Relaxed structures from a DFT study of these cases:
- bulk polar (Pca21) Hf0.5Zr0.5O2; ordered alloy, stress-free
- bulk bcc Mo; stress-free
- a shorted capacitor of polar (Pca21) Hf0.5Zr0.5O2 (001) between Mo(110) electrodes; 8 cation planes thick, ordered alloy, bcc Mo strained to fit the film, abrupt single-domain model

They can include metastable forms, forms that only their symmetry keeps from distorting, and reference structures, such as a clean host or a free molecule. Many lattices were held, and may come from another functional. Learned potentials proposed many of the starting structures, and made any amorphous part.

A periodic stack of film and electrode (24 Hf, 55 Mo, 95 O and 24 Zr atoms), relaxed in r2SCAN+rVV10 with its third lattice vector free:
198
Lattice="5.2453 0 0 0.0046 15.1053 0 -1.8379 -3.2314 31.581" pbc="T T T"
Hf 5.14 4.995 0.045
O 0.814 1.582 0.58
O 3.425 5.98 0.632
O 3.419 11.026 0.643
O 0.789 11.625 0.722
O 3.493 0.968 0.775
O 0.849 6.59 0.805
O 1.453 3.953 1.086
O 4.043 8.58 1.132
O 1.402 9.067 1.149
O 4.087 3.597 1.197
O 4.043 13.615 1.168
O 1.4 14.108 1.169
Hf 0.202 2.565 2.426
Zr 2.794 4.991 2.45
Zr 2.811 10.032 2.437
Zr 2.823 -0.103 2.495
Hf 0.194 7.675 2.472
Hf 0.199 12.679 2.455
O 1.953 1.621 3.145
O 4.59 0.927 3.22
O 4.56 5.975 3.17
O 1.938 6.666 3.205
O 4.583 11 3.18
O 1.961 11.719 3.171
O 3.856 3.606 3.702
O 1.208 3.967 3.668
O 3.872 8.643 3.696
O 1.24 9.034 3.707
O 3.897 13.655 3.728
O 1.245 14.053 3.725
Hf -0.134 -0.088 5.011
Zr 2.487 2.608 4.983
Hf -0.15 4.95 4.971
Zr 2.484 7.647 5.001
Hf -0.145 9.989 4.986
Zr 2.484 12.673 5.011
O 3.344 0.898 5.682
O 0.729 1.607 5.721
O 3.349 5.926 5.678
O 0.709 6.646 5.693
O 3.341 10.957 5.672
O 0.709 11.689 5.696
O 4.061 3.577 6.248
O 1.416 3.983 6.238
O 4.057 8.614 6.244
O 1.407 9.018 6.243
O 4.057 13.654 6.26
O 1.416 14.053 6.258
Zr 2.81 -0.062 7.53
Hf 0.204 2.63 7.522
Zr 2.825 4.962 7.526
Hf 0.193 7.645 7.513
Zr 2.814 9.99 7.521
Hf 0.195 12.686 7.521
O 4.585 0.932 8.229
O 1.948 1.643 8.243
O 4.592 5.939 8.221
O 1.966 6.685 8.176
O 4.588 10.981 8.204
O 1.967 11.726 8.177
O 3.892 3.581 8.796
O 1.248 3.993 8.805
O 3.887 8.615 8.771
O 1.242 9.023 8.77
O 3.888 13.67 8.781
O 1.245 14.064 8.779
Hf -0.135 -0.072 10.034
Zr 2.471 7.637 10.047
Hf -0.152 9.978 10.031
Zr 2.481 12.674 10.038
Zr 2.48 2.636 10.085
Hf -0.154 4.95 10.066
O 3.358 0.91 10.743
O 3.312 5.894 10.699
O 0.683 6.679 10.694
O 3.317 10.944 10.678
O 0.68 11.717 10.688
O 0.723 1.606 10.817
O 1.408 -1.043 11.302
O 4.051 3.568 11.348
O 4.035 8.607 11.295
O 1.388 9.033 11.291
O 4.059 13.676 11.3
O 1.401 3.997 11.365
Hf 0.192 12.678 12.53
Zr 2.808 -0.059 12.55
Hf 0.223 2.639 12.619
Zr 2.844 4.997 12.615
Hf 0.197 7.657 12.555
Zr 2.815 9.983 12.558
O 2.008 6.757 13.122
O 1.98 11.762 13.131
O -0.58 5.88 13.17
O -0.64 10.956 13.163
O 1.999 1.671 13.274
O -0.697 0.961 13.413
O 1.251 -1.028 13.835
O 3.901 8.591 13.815
O 1.25 9.058 13.82
O 3.886 13.664 13.822
O 3.957 3.568 13.891
O 1.299 4.002 13.942
Hf -0.154 -0.179 15.073
Zr 2.523 2.688 15.146
Hf -0.175 5.004 15.129
Zr 2.426 7.696 15.085
Hf -0.2 9.993 15.057
Zr 2.423 12.601 15.055
O 3.212 5.859 15.472
O 0.623 6.765 15.545
O 3.21 10.855 15.545
O 0.592 11.763 15.632
O 1 1.431 15.719
O 3.9 -1.445 16.327
O 3.803 1.16 16.3
O 1.322 -1.105 16.433
O 3.962 8.587 16.362
O 1.242 9.129 16.373
O 3.964 3.675 16.458
O 1.309 3.88 16.516
Hf 0.041 2.361 17.336
Hf 0.167 7.688 17.543
Zr 2.75 -0.181 17.638
Zr 2.776 5.147 17.576
Zr 2.789 9.834 17.635
Hf 0.078 12.72 17.594
O -0.529 5.823 17.834
O 2.121 7.072 17.768
O 4.143 11.207 18.013
O 1.693 1.453 18.279
O 1.508 11.403 18.363
Mo 2.104 7.332 19.924
Mo 0.704 0.365 19.962
Mo 2.987 1.93 19.987
Mo -0.382 5.875 19.982
Mo 3.717 -0.956 20.09
Mo -0.83 8.662 20.115
Mo 1.476 10.03 20.092
Mo 4.054 11.422 20.126
Mo 1.334 12.783 20.07
Mo 0.058 3.217 20.211
Mo 2.51 4.542 20.242
Mo -0.259 -1.611 22.234
Mo 2.1 -0.219 22.196
Mo -0.77 1.112 22.218
Mo 1.609 2.453 22.23
Mo 3.515 6.619 22.213
Mo 0.664 7.956 22.19
Mo 3.015 9.348 22.215
Mo 0.186 10.746 22.212
Mo 2.579 12.114 22.215
Mo -1.247 3.859 22.255
Mo 1.118 5.277 22.262
Mo 1.136 -2.297 24.397
Mo 3.519 -0.943 24.407
Mo 0.671 0.43 24.4
Mo 3.055 1.805 24.41
Mo 0.176 3.177 24.435
Mo 2.548 4.551 24.433
Mo -0.31 5.932 24.399
Mo 2.091 7.305 24.404
Mo -0.77 8.665 24.38
Mo 1.61 10.038 24.376
Mo -1.24 11.427 24.395
Mo 0.196 10.723 26.545
Mo -0.3 -1.606 26.598
Mo 2.083 -0.293 26.627
Mo -0.797 1.083 26.588
Mo 1.583 2.46 26.614
Mo -1.245 3.906 26.638
Mo 1.13 5.251 26.62
Mo 3.496 6.609 26.632
Mo 0.638 7.969 26.553
Mo 3.068 9.358 26.557
Mo 2.553 12.106 26.586
Mo 0.28 3.121 28.637
Mo 1.587 9.94 28.597
Mo -1.154 11.469 28.605
Mo 3.088 1.8 28.689
Mo 2.046 7.386 28.686
Mo 1.158 -2.423 28.839
Mo 0.603 0.291 28.794
Mo -0.292 6.105 28.822
Mo -0.854 8.653 28.808
Mo 3.364 -1.099 28.86
Mo 2.538 4.439 28.863
O -0.489 1.753 30.054
O 2.312 0.487 30.186
O 1.557 5.95 30.183
O -1.107 10.228 30.311
O -1.19 5.102 30.391
O 1.486 11.087 30.354
Zr 0.62 4.417 31.502
Hf 3.251 6.766 31.522
Zr 0.604 9.474 31.507
Hf 3.238 11.753 31.486
Zr 0.758 -0.701 31.561

A periodic stack of film and electrode (24 Hf, 55 Mo, 95 O and 24 Zr atoms), relaxed in r2SCAN+rVV10 with its third lattice vector free:
198
Lattice="5.2453 0 0 0.0046 15.1053 0 -1.1769 6.3461 31.652" pbc="T T T"
Hf 5.159 15.096 0.001
O 3.449 0.964 0.634
O 3.435 6.002 0.66
O 3.434 11.032 0.739
O 0.756 11.618 0.665
O 0.881 1.542 0.791
O 0.816 6.597 0.755
O 4.054 13.636 1.022
O 4.077 3.565 1.145
O 1.435 4.028 1.173
O 4.044 8.588 1.176
O 1.394 9.069 1.176
O 1.424 14.052 1.152
Zr 2.816 5.023 2.446
Hf 0.157 12.687 2.417
Zr 2.784 15.104 2.42
Hf 0.21 2.656 2.469
Hf 0.2 7.67 2.468
Zr 2.805 10.014 2.48
O 1.91 11.719 3.149
O 4.566 0.967 3.16
O 1.944 1.651 3.214
O 4.582 5.996 3.201
O 1.957 6.7 3.199
O 4.554 11.042 3.226
O 3.841 13.708 3.633
O 3.875 3.633 3.704
O 1.238 4.019 3.72
O 3.88 8.658 3.728
O 1.23 9.046 3.73
O 1.196 14.064 3.679
Zr 2.484 2.653 5.006
Hf -0.144 4.986 4.992
Zr 2.481 7.674 5.015
Hf -0.147 10.018 5.002
Zr 2.475 12.71 4.957
Hf -0.144 15.065 4.956
O 0.707 1.646 5.699
O 3.346 5.964 5.693
O 0.712 6.681 5.721
O 3.342 11.007 5.693
O 0.729 11.704 5.718
O 3.348 16.034 5.666
O 4.065 13.684 6.208
O 1.421 14.082 6.223
O 4.055 3.619 6.253
O 1.408 4.019 6.256
O 4.055 8.656 6.269
O 1.41 9.05 6.265
Hf 0.194 2.655 7.518
Zr 2.813 5 7.53
Hf 0.193 7.689 7.53
Zr 2.81 10.04 7.528
Hf 0.195 12.734 7.5
Zr 2.818 15.075 7.501
O 1.962 1.692 8.18
O 4.58 5.995 8.233
O 1.958 6.723 8.208
O 1.94 11.739 8.236
O 4.592 16.053 8.201
O 4.573 11.046 8.252
O 3.885 3.626 8.783
O 1.238 4.033 8.786
O 3.88 8.672 8.8
O 1.24 9.062 8.797
O 3.883 13.696 8.758
O 1.241 14.095 8.768
Hf -0.14 10.024 10.044
Hf -0.144 15.067 10.028
Zr 2.464 2.658 10.051
Hf -0.157 4.991 10.052
Zr 2.475 7.674 10.063
Zr 2.492 12.726 10.051
O 3.319 5.956 10.718
O 0.683 6.718 10.731
O 3.316 16.016 10.67
O 0.689 16.787 10.706
O 3.378 11.026 10.801
O 0.73 11.7 10.799
O 4.028 3.619 11.315
O 1.386 4.044 11.316
O 4.061 8.672 11.336
O 1.412 9.064 11.34
O 4.063 13.687 11.297
O 1.41 14.09 11.294
Zr 2.818 15.115 12.548
Hf 0.192 2.679 12.568
Zr 2.814 4.99 12.599
Hf 0.196 7.678 12.582
Zr 2.824 10.013 12.589
Hf 0.21 12.732 12.567
O 4.605 5.959 13.216
O 1.983 6.768 13.182
O 4.639 16.017 13.153
O 1.991 16.853 13.153
O 1.964 11.74 13.253
O 4.509 11.124 13.545
O 3.894 3.591 13.85
O 3.935 13.714 13.809
O 1.29 14.082 13.81
O 1.242 4.06 13.857
O 3.908 8.669 13.876
O 1.264 9.08 13.898
Zr 2.588 12.733 15.04
Hf -0.166 15.104 15.038
Hf -0.21 4.972 15.116
Zr 2.429 7.593 15.116
Zr 2.414 17.786 15.117
Hf -0.136 9.935 15.163
O 3.246 15.986 15.532
O 3.208 5.84 15.592
O 0.625 16.827 15.595
O 0.606 6.733 15.701
O 1.102 11.506 15.794
O 1.381 13.996 16.235
O 3.932 3.556 16.415
O 1.225 4.073 16.431
O 3.923 8.634 16.38
O 3.879 11.25 16.401
O 4.025 13.768 16.412
O 1.342 8.977 16.531
Hf 0.23 12.601 17.337
Zr 2.722 15.163 17.533
Hf 0.123 17.732 17.602
Zr 2.761 4.792 17.705
Hf 0.079 7.669 17.664
Zr 2.8 9.931 17.691
O 2.035 17.047 17.862
O -0.633 15.907 17.961
O 4.094 6.19 18.073
O 1.456 6.321 18.442
O 1.631 11.437 18.43
O 1.186 14.001 18.66
Mo 2.017 17.368 20.006
Mo 0.671 10.319 20.076
Mo -0.51 15.947 20.074
Mo 1.42 4.918 20.167
Mo 4.007 6.315 20.184
Mo 1.295 7.669 20.169
Mo 3.673 9 20.184
Mo 3.015 11.806 20.169
Mo 4.347 18.668 20.196
Mo 0.017 13.161 20.287
Mo 2.409 14.547 20.312
Mo 0.129 5.618 22.325
Mo 2.516 6.983 22.328
Mo -0.321 8.351 22.337
Mo 2.04 9.743 22.313
Mo -0.808 11.077 22.297
Mo 1.542 12.434 22.321
Mo 3.92 13.843 22.33
Mo 1.037 15.261 22.303
Mo 3.431 16.614 22.284
Mo 0.606 17.957 22.281
Mo 2.966 19.346 22.305
Mo 1.555 4.912 24.487
Mo 3.955 6.286 24.519
Mo 1.092 7.665 24.511
Mo 3.465 9.032 24.525
Mo 0.595 10.393 24.502
Mo 2.989 11.773 24.514
Mo 0.116 13.15 24.49
Mo 2.481 14.551 24.48
Mo -0.383 15.934 24.476
Mo 2.012 17.299 24.48
Mo -0.849 18.643 24.493
Mo 0.135 5.578 26.649
Mo 3.942 13.856 26.646
Mo 2.507 6.968 26.678
Mo 2.009 9.722 26.73
Mo -0.87 11.085 26.729
Mo 1.524 12.46 26.654
Mo 1.079 15.221 26.655
Mo 3.448 16.592 26.685
Mo 0.618 18.005 26.698
Mo 3.011 19.325 26.71
Mo -0.361 8.376 26.754
Mo 1.237 7.604 28.742
Mo 2.442 14.443 28.717
Mo -0.284 15.98 28.702
Mo 3.982 6.258 28.849
Mo 2.9 11.868 28.76
Mo 0.59 10.577 28.89
Mo -0.01 13.188 28.88
Mo 2.102 17.257 28.897
Mo -0.887 18.552 28.882
Mo 1.517 20.071 28.87
Mo 3.526 8.869 28.996
O 2.336 10.494 30.268
O -0.216 20.024 30.259
O -0.409 14.762 30.393
O 2.194 15.638 30.416
O -0.429 9.722 30.5
Zr 1.325 8.985 31.555
Hf 3.947 11.326 31.618
Zr 1.279 14.023 31.589
Hf 3.883 16.296 31.577
Zr 1.264 18.95 31.62
